Relaxed structures from a DFT study of the reaction Cu* + TiCl4(g) → [1 Ti in Cu's place, with 3 Cl adsorbed]* + CuCl(g) at a top Cu atom (originally bonded to 1 O) on bare Cu2O(111)

They can include metastable forms and reference structures, such as a clean host or a free molecule. Learned potentials proposed many of the starting structures, and made any amorphous part.

A slab (Cl3Cu63O32Ti), relaxed in r2SCAN+rVV10 with the first 48 atoms held:
99
Lattice="11.9648 0 0 -5.9824 10.3618 0 0 0 27.5" pbc="T T F"
O 3.5 1.739 6
O 9.482 1.739 6
O 0.509 6.92 6
O 6.491 6.92 6
Cu -1.04 2.603 6.627
Cu 4.942 2.603 6.627
Cu -4.031 7.784 6.627
Cu 1.951 7.784 6.627
Cu 3.378 0.077 6.687
Cu 9.361 0.077 6.687
Cu 2.124 2.662 6.716
Cu 8.107 2.662 6.716
Cu 0.387 5.258 6.687
Cu 6.369 5.258 6.687
Cu -0.867 7.843 6.716
Cu 5.116 7.843 6.716
O 0.505 3.472 7.111
O 6.487 3.472 7.111
O -2.486 8.653 7.111
O 3.496 8.653 7.111
Cu -2.011 4.684 7.224
Cu 3.971 4.684 7.224
Cu -5.002 9.865 7.224
Cu 0.98 9.865 7.224
O -0.15 0.395 8.472
O 5.833 0.395 8.472
O -3.141 5.576 8.472
O 2.841 5.576 8.472
Cu 0.05 3.676 8.914
Cu 6.032 3.676 8.914
Cu -2.941 8.857 8.914
Cu 3.041 8.857 8.914
Cu 1.334 1.229 9.211
Cu 4.325 1.218 9.158
Cu 7.316 1.229 9.211
Cu 10.307 1.218 9.158
Cu -1.658 6.41 9.211
Cu 1.334 6.399 9.158
Cu 4.325 6.41 9.211
Cu 7.316 6.399 9.158
Cu 2.772 3.872 9.252
Cu 8.754 3.872 9.252
Cu -0.219 9.053 9.252
Cu 5.763 9.053 9.252
O 2.842 2.11 9.836
O 8.824 2.11 9.836
O -0.149 7.291 9.836
O 5.833 7.291 9.836
O -0.266 3.881 10.728
O 5.606 3.895 10.714
O -3.199 9.123 10.738
O 2.83 8.84 10.754
Cu 1.241 4.829 11.246
Cu -1.623 9.931 11.295
Cu -0.25 2.138 11.374
Cu 5.766 2.169 11.374
Cu 7.139 4.723 11.363
Cu -1.764 4.761 11.392
Cu -3.253 7.401 11.419
Cu 1.401 9.819 11.422
Cu 4.28 9.811 11.43
Cu -4.69 9.967 11.432
Cu 4.193 4.779 11.571
Cu 8.88 2.067 11.662
Cu 2.706 2.217 11.67
Cu 2.74 7.194 11.661
Cu 5.791 7.229 11.67
Cu -0.262 7.357 11.67
O 5.899 0.419 11.94
O 8.654 5.628 11.938
O -0.234 0.423 12.063
O 2.604 5.444 12.393
O 8.994 2.092 13.49
O 2.61 2.532 13.519
Cu -1.464 3.211 13.488
O 5.888 7.214 13.508
O -0.421 7.468 13.5
Cu 4.961 0.462 13.578
Cu 8.916 0.265 13.721
Cu 4.31 8.137 13.75
Cu 1.229 8.248 13.727
Cu 4.433 2.927 13.773
Cu 7.397 2.929 13.786
Ti 2.028 4.313 13.793
Cu -3.052 5.391 13.751
Cu 5.925 5.39 13.762
Cu -4.649 8.344 13.785
Cu 11.665 0.199 13.93
Cu 2.574 0.71 13.94
Cu -0.482 5.646 13.946
Cu -1.89 8.506 13.888
O 0.263 3.9 14.118
O 2.789 8.926 14.282
O 5.911 3.705 14.402
O -3.34 9.371 14.504
Cu 0.084 2.358 15.178
Cl 2.818 5.274 15.631
Cl -2.276 5.321 15.704
Cl -0.198 0.477 16.091

A slab (Cl3Cu63O32Ti), relaxed in r2SCAN+rVV10 with the first 48 atoms held:
99
Lattice="11.9648 0 0 -5.9824 10.3618 0 0 0 27.5" pbc="T T F"
O 3.5 1.739 6
O 9.482 1.739 6
O 0.509 6.92 6
O 6.491 6.92 6
Cu -1.04 2.603 6.627
Cu 4.942 2.603 6.627
Cu -4.031 7.784 6.627
Cu 1.951 7.784 6.627
Cu 3.378 0.077 6.687
Cu 9.361 0.077 6.687
Cu 2.124 2.662 6.716
Cu 8.107 2.662 6.716
Cu 0.387 5.258 6.687
Cu 6.369 5.258 6.687
Cu -0.867 7.843 6.716
Cu 5.116 7.843 6.716
O 0.505 3.472 7.111
O 6.487 3.472 7.111
O -2.486 8.653 7.111
O 3.496 8.653 7.111
Cu -2.011 4.684 7.224
Cu 3.971 4.684 7.224
Cu -5.002 9.865 7.224
Cu 0.98 9.865 7.224
O -0.15 0.395 8.472
O 5.833 0.395 8.472
O -3.141 5.576 8.472
O 2.841 5.576 8.472
Cu 0.05 3.676 8.914
Cu 6.032 3.676 8.914
Cu -2.941 8.857 8.914
Cu 3.041 8.857 8.914
Cu 1.334 1.229 9.211
Cu 4.325 1.218 9.158
Cu 7.316 1.229 9.211
Cu 10.307 1.218 9.158
Cu -1.658 6.41 9.211
Cu 1.334 6.399 9.158
Cu 4.325 6.41 9.211
Cu 7.316 6.399 9.158
Cu 2.772 3.872 9.252
Cu 8.754 3.872 9.252
Cu -0.219 9.053 9.252
Cu 5.763 9.053 9.252
O 2.842 2.11 9.836
O 8.824 2.11 9.836
O -0.149 7.291 9.836
O 5.833 7.291 9.836
O -0.265 3.881 10.728
O 5.606 3.896 10.714
O -3.199 9.122 10.738
O 2.83 8.839 10.754
Cu 1.242 4.829 11.247
Cu -1.623 9.931 11.296
Cu -0.25 2.138 11.373
Cu 5.766 2.169 11.374
Cu 7.14 4.723 11.363
Cu -1.763 4.761 11.392
Cu -3.252 7.401 11.419
Cu 1.402 9.819 11.422
Cu 4.28 9.81 11.43
Cu -4.689 9.966 11.432
Cu 4.194 4.779 11.571
Cu 8.881 2.067 11.662
Cu 2.707 2.216 11.669
Cu 2.741 7.193 11.661
Cu 5.79 7.227 11.67
Cu -0.261 7.355 11.67
O 5.899 0.419 11.939
O 8.654 5.628 11.938
O -0.234 0.423 12.062
O 2.605 5.443 12.394
O 8.995 2.091 13.49
O 2.614 2.529 13.519
Cu -1.463 3.211 13.489
O 5.887 7.211 13.508
O -0.419 7.467 13.5
Cu 4.97 0.459 13.582
Cu 8.916 0.265 13.722
Cu 4.31 8.136 13.75
Cu 1.23 8.248 13.728
Cu 4.436 2.925 13.775
Cu 7.398 2.927 13.788
Ti 2.031 4.31 13.793
Cu -3.05 5.39 13.751
Cu 5.926 5.388 13.763
Cu -4.649 8.341 13.783
Cu 11.666 0.197 13.93
Cu 2.579 0.706 13.938
Cu -0.48 5.644 13.944
Cu -1.888 8.505 13.888
O 0.266 3.898 14.117
O 2.79 8.926 14.284
O 5.913 3.704 14.405
O -3.34 9.367 14.502
Cu 0.087 2.356 15.177
Cl 2.82 5.273 15.63
Cl -2.274 5.317 15.703
Cl -0.195 0.475 16.09

A slab (Cl3Cu63O32Ti), relaxed in r2SCAN+rVV10 with the first 48 atoms held:
99
Lattice="11.9648 0 0 -5.9824 10.3618 0 0 0 27.5" pbc="T T F"
O 3.5 1.739 6
O 9.482 1.739 6
O 0.509 6.92 6
O 6.491 6.92 6
Cu -1.04 2.603 6.627
Cu 4.942 2.603 6.627
Cu -4.031 7.784 6.627
Cu 1.951 7.784 6.627
Cu 3.378 0.077 6.687
Cu 9.361 0.077 6.687
Cu 2.124 2.662 6.716
Cu 8.107 2.662 6.716
Cu 0.387 5.258 6.687
Cu 6.369 5.258 6.687
Cu -0.867 7.843 6.716
Cu 5.116 7.843 6.716
O 0.505 3.472 7.111
O 6.487 3.472 7.111
O -2.486 8.653 7.111
O 3.496 8.653 7.111
Cu -2.011 4.684 7.224
Cu 3.971 4.684 7.224
Cu -5.002 9.865 7.224
Cu 0.98 9.865 7.224
O -0.15 0.395 8.472
O 5.833 0.395 8.472
O -3.141 5.576 8.472
O 2.841 5.576 8.472
Cu 0.05 3.676 8.914
Cu 6.032 3.676 8.914
Cu -2.941 8.857 8.914
Cu 3.041 8.857 8.914
Cu 1.334 1.229 9.211
Cu 4.325 1.218 9.158
Cu 7.316 1.229 9.211
Cu 10.307 1.218 9.158
Cu -1.658 6.41 9.211
Cu 1.334 6.399 9.158
Cu 4.325 6.41 9.211
Cu 7.316 6.399 9.158
Cu 2.772 3.872 9.252
Cu 8.754 3.872 9.252
Cu -0.219 9.053 9.252
Cu 5.763 9.053 9.252
O 2.842 2.11 9.836
O 8.824 2.11 9.836
O -0.149 7.291 9.836
O 5.833 7.291 9.836
O -0.276 3.893 10.724
O 5.588 3.907 10.713
O -3.175 9.113 10.743
O 2.853 8.818 10.759
Cu 1.255 4.81 11.232
Cu 7.13 4.735 11.345
Cu -1.599 9.926 11.299
Cu -0.246 2.151 11.373
Cu 5.77 2.176 11.355
Cu -1.79 4.759 11.363
Cu -3.232 7.39 11.422
Cu 1.431 9.815 11.406
Cu 4.296 9.806 11.428
Cu -4.667 9.962 11.426
Cu 4.16 4.769 11.571
Cu 8.921 2.09 11.661
Cu 2.704 2.221 11.668
Cu 2.741 7.178 11.682
Cu 5.798 7.224 11.674
Cu -0.2 7.278 11.673
O 5.932 0.425 11.909
O 8.646 5.621 11.948
O -0.214 0.427 12.041
O 2.578 5.427 12.425
O 9.052 2.141 13.487
O 2.621 2.491 13.527
Cu -1.438 3.322 13.493
O 5.912 7.2 13.515
O -0.277 7.35 13.505
Cu 5.059 0.429 13.585
Cu 8.973 0.315 13.721
Cu -4.59 8.307 13.744
Cu 4.448 2.882 13.765
Cu 7.415 2.909 13.779
Ti 2.022 4.264 13.804
Cu 8.656 5.247 13.782
Cu 5.943 5.371 13.773
Cu 4.347 8.149 13.756
Cu 1.312 8.236 13.751
Cu -1.747 8.437 13.822
Cu 11.742 0.23 13.906
Cu 2.646 0.649 13.886
O 0.26 4.025 14.103
O 2.848 8.98 14.292
O 5.919 3.673 14.394
O -3.221 9.296 14.409
Cu -1.078 5.97 14.484
Cu 0.149 2.438 15.112
Cl 2.861 5.206 15.637
Cl -2.53 5.033 15.798
Cl -0.053 0.552 16.048

A slab (Cl3Cu63O32Ti), relaxed in r2SCAN+rVV10 with the first 48 atoms held:
99
Lattice="11.9648 0 0 -5.9824 10.3618 0 0 0 27.5" pbc="T T F"
O 3.5 1.739 6
O 9.482 1.739 6
O 0.509 6.92 6
O 6.491 6.92 6
Cu -1.04 2.603 6.627
Cu 4.942 2.603 6.627
Cu -4.031 7.784 6.627
Cu 1.951 7.784 6.627
Cu 3.378 0.077 6.687
Cu 9.361 0.077 6.687
Cu 2.124 2.662 6.716
Cu 8.107 2.662 6.716
Cu 0.387 5.258 6.687
Cu 6.369 5.258 6.687
Cu -0.867 7.843 6.716
Cu 5.116 7.843 6.716
O 0.505 3.472 7.111
O 6.487 3.472 7.111
O -2.486 8.653 7.111
O 3.496 8.653 7.111
Cu -2.011 4.684 7.224
Cu 3.971 4.684 7.224
Cu -5.002 9.865 7.224
Cu 0.98 9.865 7.224
O -0.15 0.395 8.472
O 5.833 0.395 8.472
O -3.141 5.576 8.472
O 2.841 5.576 8.472
Cu 0.05 3.676 8.914
Cu 6.032 3.676 8.914
Cu -2.941 8.857 8.914
Cu 3.041 8.857 8.914
Cu 1.334 1.229 9.211
Cu 4.325 1.218 9.158
Cu 7.316 1.229 9.211
Cu 10.307 1.218 9.158
Cu -1.658 6.41 9.211
Cu 1.334 6.399 9.158
Cu 4.325 6.41 9.211
Cu 7.316 6.399 9.158
Cu 2.772 3.872 9.252
Cu 8.754 3.872 9.252
Cu -0.219 9.053 9.252
Cu 5.763 9.053 9.252
O 2.842 2.11 9.836
O 8.824 2.11 9.836
O -0.149 7.291 9.836
O 5.833 7.291 9.836
O -0.133 3.818 10.74
O 5.696 3.942 10.737
O 2.682 8.887 10.736
O -3.298 9.115 10.721
Cu 7.284 4.712 11.339
Cu 1.331 4.835 11.252
Cu -3.182 7.358 11.304
Cu -0.236 2.075 11.364
Cu 5.733 2.213 11.405
Cu -1.612 4.715 11.389
Cu 4.138 9.841 11.398
Cu 1.245 9.857 11.39
Cu -4.781 9.968 11.44
Cu -1.787 9.965 11.379
Cu 4.251 4.791 11.555
Cu 2.828 2.182 11.681
Cu 8.843 2.274 11.66
Cu 2.658 7.244 11.65
Cu -0.337 7.322 11.665
Cu 5.538 7.332 11.652
O 5.745 0.449 11.95
O -3.132 5.595 11.893
O 11.602 0.38 12.071
O 2.69 5.488 12.383
O 2.814 2.491 13.529
O 8.965 2.462 13.487
Cu -1.29 3.178 13.494
Cu 7.966 6.174 13.477
O -0.619 7.336 13.499
O 5.279 7.489 13.477
Cu -0.285 5.553 13.704
Cu -2.218 8.23 13.743
Cu 2.604 0.625 13.773
Cu 5.454 0.552 13.769
Cu 8.645 0.661 13.768
Ti 2.259 4.268 13.754
Cu 6.876 8.341 13.822
Cu 0.88 8.394 13.765
Cu 3.773 8.485 13.812
Cu 11.418 0.297 13.942
Cu 7.443 3.416 13.852
Cu 4.596 3.023 13.991
O 0.439 3.869 14.047
Cu 5.645 5.761 13.962
O -3.61 9.25 14.249
O 2.288 9.354 14.322
O 5.951 4.11 14.55
Cu 0.279 2.331 15.133
Cl 2.85 5.376 15.6
Cl 4.847 1.056 15.706
Cl -0.276 0.533 16.093

A slab (Cl3Cu63O32Ti), relaxed in r2SCAN+rVV10 with the first 48 atoms held:
99
Lattice="11.9648 0 0 -5.9824 10.3618 0 0 0 27.5" pbc="T T F"
O 3.5 1.739 6
O 9.482 1.739 6
O 0.509 6.92 6
O 6.491 6.92 6
Cu -1.04 2.603 6.627
Cu 4.942 2.603 6.627
Cu -4.031 7.784 6.627
Cu 1.951 7.784 6.627
Cu 3.378 0.077 6.687
Cu 9.361 0.077 6.687
Cu 2.124 2.662 6.716
Cu 8.107 2.662 6.716
Cu 0.387 5.258 6.687
Cu 6.369 5.258 6.687
Cu -0.867 7.843 6.716
Cu 5.116 7.843 6.716
O 0.505 3.472 7.111
O 6.487 3.472 7.111
O -2.486 8.653 7.111
O 3.496 8.653 7.111
Cu -2.011 4.684 7.224
Cu 3.971 4.684 7.224
Cu -5.002 9.865 7.224
Cu 0.98 9.865 7.224
O -0.15 0.395 8.472
O 5.833 0.395 8.472
O -3.141 5.576 8.472
O 2.841 5.576 8.472
Cu 0.05 3.676 8.914
Cu 6.032 3.676 8.914
Cu -2.941 8.857 8.914
Cu 3.041 8.857 8.914
Cu 1.334 1.229 9.211
Cu 4.325 1.218 9.158
Cu 7.316 1.229 9.211
Cu 10.307 1.218 9.158
Cu -1.658 6.41 9.211
Cu 1.334 6.399 9.158
Cu 4.325 6.41 9.211
Cu 7.316 6.399 9.158
Cu 2.772 3.872 9.252
Cu 8.754 3.872 9.252
Cu -0.219 9.053 9.252
Cu 5.763 9.053 9.252
O 2.842 2.11 9.836
O 8.824 2.11 9.836
O -0.149 7.291 9.836
O 5.833 7.291 9.836
O -0.307 3.859 10.733
O 5.662 3.902 10.72
O -3.197 9.126 10.737
O 2.795 8.831 10.753
Cu 1.218 4.785 11.251
Cu -1.634 9.953 11.293
Cu -0.245 2.114 11.354
Cu 5.798 2.17 11.365
Cu 7.188 4.734 11.396
Cu -1.77 4.781 11.413
Cu -3.256 7.408 11.406
Cu 1.365 9.811 11.41
Cu 4.252 9.796 11.418
Cu -4.693 9.955 11.417
Cu 4.209 4.748 11.539
Cu 2.729 7.17 11.635
Cu 8.973 2.142 11.663
Cu 2.705 2.176 11.668
Cu 5.742 7.206 11.669
Cu -0.304 7.358 11.661
O 5.882 0.427 11.958
O 11.721 0.395 12.028
O 8.678 5.665 12.005
O 2.623 5.411 12.35
O 9.108 2.114 13.493
O 2.648 2.421 13.522
O 5.771 7.17 13.512
O -0.52 7.451 13.492
Cu 5.009 0.29 13.63
Cu 8.893 0.294 13.736
Cu 4.467 2.809 13.742
Cu 7.395 2.802 13.689
Cu 5.871 5.343 13.734
Cu -0.416 5.602 13.705
Cu 4.207 8.129 13.735
Cu 1.117 8.265 13.719
Ti 2.147 4.245 13.766
Cu -4.735 8.244 13.844
Cu 11.6 0.173 13.881
Cu 2.585 0.602 13.945
Cu -3.095 5.823 13.851
Cu -2.013 8.427 13.93
O 0.398 3.979 14.061
O 2.687 8.945 14.245
O 5.939 3.633 14.314
Cu 9.576 3.554 14.595
O -3.451 9.286 14.581
Cu -0.143 2.463 14.943
Cl 2.976 5.258 15.569
Cl -2.425 5.317 15.847
Cl 11.506 0.645 15.991
